Relaxed crystal structures

Ti2ReB2 (P4/mbm), relaxed in PBE:
{"group": "P4/mbm", "cell": {"a": 5.941, "c": 3.177}, "sites": [["Ti", "4g", 0.1801, 0.6801, 0], ["Re", "2b", 0, 0, 0.5], ["B", "4h", 0.3914, 0.8914, 0.5]]}

Ti2VB6 (P6/mmm), relaxed in PBE:
{"group": "P6/mmm", "cell": {"a": 3.021, "c": 9.463}, "sites": [["V", "1a", 0, 0, 0], ["Ti", "2e", 0, 0, 0.3287], ["B", "4h", "1/3", "2/3", 0.1607], ["B", "2d", "1/3", "2/3", 0.5]]}

TiWB3 (Cmcm), relaxed in PBE:
{"group": "Cmcm", "cell": {"a": 3.201, "b": 19.002, "c": 3.063}, "sites": [["Ti", "4c", 0, 0.4301, 0.25], ["W", "4c", 0, 0.7039, 0.25], ["B", "4c", 0, 0.0226, 0.25], ["B", "4c", 0, 0.1149, 0.25], ["B", "4c", 0, 0.8354, 0.25]]}

Ti3W2B10 (R-3m), relaxed in PBE:
{"group": "R-3m", "cell": {"a": 3.025, "c": 50.041}, "sites": [["Ti", "3a", 0, 0, 0], ["Ti", "6c", 0, 0, 0.0646], ["W", "6c", 0, 0, 0.1286], ["B", "6c", 0, 0, 0.1731], ["B", "6c", 0, 0, 0.301], ["B", "6c", 0, 0, 0.3654], ["B", "6c", 0, 0, 0.2367], ["B", "6c", 0, 0, 0.4295]]}

Ti2ReB6 (P-6m2), relaxed in PBE:
{"group": "P-6m2", "cell": {"a": 2.952, "c": 10.98}, "sites": [["Re", "1a", 0, 0, 0], ["Ti", "2h", "1/3", "2/3", 0.3524], ["B", "2h", "1/3", "2/3", 0.1413], ["B", "2g", 0, 0, 0.1989], ["B", "1b", 0, 0, 0.5], ["B", "1f", "2/3", "1/3", 0.5]]}

TiB2 (R-3m), relaxed in PBE:
{"group": "R-3m", "cell": {"a": 3.018, "c": 21.365}, "sites": [["Ti", "6c", 0, 0, 0.0751], ["B", "6c", 0, 0, 0.1787], ["B", "6c", 0, 0, 0.3352]]}

Ti2TaB6 (P6/mmm), relaxed in PBE:
{"group": "P6/mmm", "cell": {"a": 3.056, "c": 9.756}, "sites": [["Ta", "1a", 0, 0, 0], ["Ti", "2e", 0, 0, 0.3348], ["B", "4h", "1/3", "2/3", 0.1729], ["B", "2d", "1/3", "2/3", 0.5]]}

TiCrB3 (Cmcm), relaxed in PBE:
{"group": "Cmcm", "cell": {"a": 3.102, "b": 18.267, "c": 2.991}, "sites": [["Ti", "4c", 0, 0.427, 0.25], ["Cr", "4c", 0, 0.7059, 0.25], ["B", "4c", 0, 0.0241, 0.25], ["B", "4c", 0, 0.121, 0.25], ["B", "4c", 0, 0.8279, 0.25]]}

Ti2AlB6 (P6/mmm), relaxed in PBE:
{"group": "P6/mmm", "cell": {"a": 3.012, "c": 9.828}, "sites": [["Al", "1a", 0, 0, 0], ["Ti", "2e", 0, 0, 0.3383], ["B", "4h", "1/3", "2/3", 0.1664], ["B", "2d", "1/3", "2/3", 0.5]]}

MgTi2B6 (P6/mmm), relaxed in PBE:
{"group": "P6/mmm", "cell": {"a": 3.039, "c": 10.054}, "sites": [["Mg", "1a", 0, 0, 0], ["Ti", "2e", 0, 0, 0.341], ["B", "4h", "1/3", "2/3", 0.1811], ["B", "2d", "1/3", "2/3", 0.5]]}
